Relaxed structures: Pn-3m Cu2O(110) on P213 FeSi(110)

1 cell of Cu2O(110) on 1 of FeSi(110), with [001] along [001]; the film is strained by +3.8% and +3.8% in the plane and −6.6% along its normal. The learned potential PET-MAD placed the film on the substrate, for up to three pairs of terminations. DFT then relaxed up to 6 Å on each side of the interface, with the rest of the substrate held and the rest of the film rigid, and the same atoms of each slab alone.

The interface (32 Cu, 32 Fe, 16 O and 32 Si atoms), relaxed in r2SCAN+rVV10:
112
Lattice="4.3987 0 0 0 6.2207 0 0 0 60.48" pbc="T T F"
Si 2.655 6.091 7.107
Si 1.746 3.683 7.702
Fe 0.466 5.555 7.682
Fe 3.926 3.19 8.333
Fe 1.729 1.525 8.492
Si 3.979 1.023 9.018
Fe 2.7 5.338 9.241
Si 0.408 4.687 9.768
Si 2.605 3.083 10.141
Si 1.801 0.586 10.714
Fe 0.481 2.402 10.708
Fe 3.907 0.006 11.424
Fe 1.708 4.657 11.59
Fe 2.692 2.252 12.266
Si 3.994 4.094 12.27
Si 0.401 1.555 12.83
Si 2.601 0 13.25
Si 1.798 3.678 13.818
Fe 0.497 5.518 13.818
Fe 3.902 3.11 14.52
Fe 1.703 1.555 14.671
Si 3.997 0.988 15.373
Fe 2.696 5.368 15.373
Si 0.401 4.665 15.941
Si 2.601 3.11 16.361
Si 1.798 0.568 16.928
Fe 0.497 2.408 16.928
Fe 3.902 0 17.63
Fe 1.703 4.665 17.781
Fe 2.696 2.257 18.483
Si 3.997 4.098 18.483
Si 0.401 1.555 19.051
Si 2.601 0 19.471
Si 1.798 3.678 20.038
Fe 0.497 5.518 20.038
Fe 3.902 3.11 20.741
Fe 1.703 1.555 20.891
Si 3.997 0.988 21.594
Fe 2.696 5.368 21.594
Si 0.401 4.665 22.161
Si 2.601 3.11 22.581
Si 1.798 0.568 23.149
Fe 0.497 2.408 23.149
Fe 3.902 0 23.851
Fe 1.703 4.665 24.002
Fe 2.696 2.257 24.704
Si 3.997 4.098 24.704
Si 0.401 1.555 25.272
Si 2.601 0 25.692
Fe 0.492 5.518 26.249
Si 1.792 3.678 26.259
Fe 3.9 3.108 26.957
Fe 1.702 1.551 27.112
Si 3.999 0.975 27.828
Fe 2.683 5.361 27.789
Si 0.395 4.683 28.384
Si 2.585 3.092 28.772
Si 1.758 0.538 29.392
Fe 0.468 2.424 29.386
Fe 3.904 0.047 30.033
Fe 1.719 4.617 30.184
Si 3.953 4.111 30.842
Fe 2.654 2.192 30.859
Si 0.562 1.383 31.552
Cu 2.578 6.207 32.116
Cu 1.332 3.759 32.387
O 4.361 1.471 33.164
Cu 3.524 3.184 33.377
O 2.576 4.827 33.528
Cu 1.145 1.548 34.572
Cu 1.266 4.748 34.772
Cu 3.34 0.005 36.036
O 2.361 1.572 35.957
Cu 3.383 3.11 36.037
O 4.358 4.682 36.064
Cu 1.213 1.573 37.404
Cu 1.215 4.684 37.403
Cu 3.412 0.02 38.804
O 0.022 1.573 38.804
Cu 3.41 3.125 38.805
O 2.406 4.683 38.804
Cu 1.215 1.573 40.203
Cu 1.213 4.684 40.204
Cu 3.41 0.014 41.605
O 2.406 1.573 41.604
Cu 3.412 3.13 41.604
O 0.022 4.684 41.604
Cu 1.213 1.573 43.004
Cu 1.215 4.684 43.003
Cu 3.412 0.02 44.404
O 0.022 1.573 44.404
Cu 3.41 3.125 44.405
O 2.406 4.683 44.404
Cu 1.215 1.573 45.803
Cu 1.213 4.684 45.804
Cu 3.41 0.014 47.205
O 2.406 1.573 47.204
Cu 3.412 3.13 47.204
O 0.022 4.684 47.204
Cu 1.213 1.573 48.604
Cu 1.215 4.684 48.603
Cu 3.345 0.035 49.99
O 4.39 1.576 49.958
Cu 3.341 3.113 49.993
O 2.339 4.686 50.049
Cu 1.39 1.57 51.199
Cu 1.11 4.684 51.451
Cu 3.268 3.179 52.73
Cu 3.269 6.187 52.732
O 2.34 1.572 52.839
O 4.278 4.683 52.794
Cu 0.52 1.574 53.427

The strained slab of Pn-3m Cu2O(110) alone (32 Cu and 16 O atoms), relaxed in r2SCAN+rVV10:
48
Lattice="4.3987 0 0 0 6.2207 0 0 0 34.56" pbc="T T F"
Cu 1.19 3.102 6.944
O 0.023 1.58 7.324
O 2.35 4.631 7.325
Cu 3.386 6.216 7.502
Cu 3.389 3.107 7.669
Cu 1.161 1.395 8.789
Cu 1.207 4.814 8.786
Cu 3.388 0 10.207
O 2.369 1.548 10.204
O 0.001 4.668 10.203
Cu 3.386 3.108 10.262
Cu 1.184 1.555 11.598
Cu 1.186 4.666 11.598
Cu 3.382 0.002 12.999
O 4.391 1.555 12.999
Cu 3.38 3.107 13
O 2.376 4.665 12.999
Cu 1.186 1.555 14.398
Cu 1.184 4.666 14.398
O 2.376 1.555 15.799
Cu 3.382 3.112 15.799
O 4.391 4.666 15.799
Cu 3.38 6.217 15.8
Cu 1.184 1.555 17.198
Cu 1.186 4.666 17.198
Cu 3.382 0.002 18.599
O 4.391 1.555 18.599
Cu 3.38 3.107 18.6
O 2.376 4.665 18.599
Cu 1.186 1.555 19.998
Cu 1.184 4.666 19.998
O 2.376 1.555 21.399
Cu 3.382 3.112 21.399
O 4.391 4.666 21.399
Cu 3.38 6.217 21.4
Cu 1.184 1.555 22.798
Cu 1.186 4.666 22.798
Cu 3.315 0.017 24.185
O 4.36 1.558 24.152
Cu 3.311 3.095 24.188
O 2.309 4.668 24.244
Cu 1.361 1.552 25.394
Cu 1.08 4.667 25.646
Cu 3.238 3.161 26.924
Cu 3.24 6.169 26.927
O 2.31 1.554 27.034
O 4.248 4.665 26.989
Cu 0.49 1.556 27.622
